Relaxed point defects in SrS (Fm-3m)

Each is one defect in a periodic cell, named by the atoms that it adds and removes. Nearby atoms may have rearranged, and its site needn't be the most stable one. Unless it was free, the lattice is the bulk crystal's, which may come from another functional.

Sr in place of one S atom (S26Sr28, charge -3, atomic moments summing to 0.3 μB), loosely relaxed in r2SCAN+rVV10:
54
Lattice="9.0247 0 -9.0247 0 9.0247 -9.0247 9.0247 9.0247 0" pbc="T T T"
Sr 9.042 9.035 -18.037
Sr 15.024 15.027 -18.033
S 9.012 9.009 -15.051
Sr 9.023 6.021 -15.045
Sr 6.023 9.021 -15.038
Sr 12.033 12.016 -15.045
S 15.062 15.06 -15.036
Sr 9.045 9.039 -12.054
Sr 9.045 15.027 -12.054
Sr 15.027 15.031 -12.05
Sr 9.024 3.011 -12.029
S 9.028 6.016 -12.036
Sr 3.015 9.021 -12.029
S 6.019 9.026 -12.033
S 12.041 9.008 -12.019
Sr 15.027 9.036 -12.05
Sr 6.022 12.036 -12.03
S 8.998 12.033 -12.005
S 15.072 12.033 -12.007
S 12.042 15.062 -12.015
Sr 12.035 12.036 -11.847
S 6.049 12.033 -9.055
Sr 6.022 3.01 -9.031
S 9.003 3.008 -9.049
Sr 3.009 6.02 -9.031
S 6.018 6.016 -9.024
Sr 9.041 6.007 -9.012
S 12.027 6.036 -9.044
S 3.002 9.008 -9.042
Sr 5.999 9.039 -9.008
S 9.026 9.026 -9.026
Sr 12.033 9.021 -9.031
S 15.043 9.027 -9.024
Sr 9.025 12.035 -9.029
S 12.032 12.033 -8.982
S 9.027 15.043 -9.026
S 5.974 3.009 -6.013
Sr 8.835 3.01 -6.014
S 3.011 5.943 -6.016
Sr 6.023 6.02 -6.013
S 9.01 6.035 -6.027
Sr 12.036 6.255 -6.017
Sr 3.011 8.777 -6.017
S 6.033 9.009 -6.011
Sr 9.023 9.021 -6.02
S 12.035 9.093 -6.018
Sr 6.208 12.036 -6.019
S 9.072 12.033 -6.022
Sr 12.035 12.031 -6.019
S 3.015 3.01 -3.055
Sr 3.015 6.021 -3.004
S 6.019 6.019 -3.009
S 9.028 9.027 -3.011
Sr 3.015 3.011 -0.19
